Crystal record: LaNiRuSi2 (I-4m2)

LaNiRuSi2 was modelled from LaNiRuGe2 (I-4m2; itself a constructed crystal) by replacing Ge by Si.

How was it computed?
Structure relaxed by r2SCAN in our DFT code. Relaxed separately: the hybrid HSE06 (our DFT code).

Computing times, on virtual CPUs of a shared AMD EPYC server
Method | k-points | One run
r2SCAN (our DFT code) | 9×9×9 | 63 s on 1 CPU
TM (VASP) | 9×9×9 | not given
r2SCAN+rVV10 (our DFT code) | 9×9×9 | 30 s on 1 CPU
HSE06 (our DFT code) | 7×7×7 | 90 s on 2 CPUs
One run is the wall time to compute the 5-atom cell from scratch, at fixed geometry with those k-points, plus any analysis of its bands, orbitals and charges, which differs between methods.

The properties listed below are for a state with no moment on Ni. The plasma energy is the unscreened one, from the bands' slopes on the Fermi surface, which was sampled on a fine grid of its own, and not on the k-mesh. It is not the plasmon's energy, which is shifted by transitions between bands. Among metals that have been measured, Drude fits to optical data mostly come within 10% of such values for simple and noble metals. They are up to about 40% lower for transition metals and their compounds, and lower still for strongly correlated ones. The mean over directions is a root mean square. The resistivity is only the part that phonons cause in a perfect, ordered crystal, by the Boltzmann equation with harmonic phonons and no thermal expansion. In tests, half of 74 compounds measured 1.1 to 2 times r2SCAN's value, or 1.2 to 2.1 times PBEsol's, in part from their defects. A quarter measured more, carbides often several times as much, and a few about a third less than was computed. The mean over directions is the inverse of the mean conductivity, and is near a polycrystal's value. HSE06 tends to make a metal's bands too wide and its moments too large, so a GGA is often nearer to measurement.

Where are the atoms?
{"space_group": "I-4m2 (No. 119)", "abc_angstrom": [4.035, 4.035, 10.478], "angles": [90, 90, 90], "sites": [["Ni", "2d", 0.5, 0, 0.25], ["Si", "4e", 0, 0, 0.3661], ["Ru", "2c", 0, 0.5, 0.25], ["La", "2a", 0, 0, 0]]}

What is known of its stability?
At 0 K, r2SCAN finds no imaginary vibration in a supercell of 320 atoms.

What does the calculation predict?
Formation energy (eV/atom): r2SCAN gives −0.828, HSE06 gives −0.897
Volume per atom (Å³): r2SCAN gives 17.06, HSE06 gives 16.85
Resistivity from phonons at 300 K (mean over directions), in μΩ cm: r2SCAN gives 20.0
Drude plasma energy (mean over directions), in eV: r2SCAN gives 4.08

It has no band gap in r2SCAN. It has none in HSE06 either.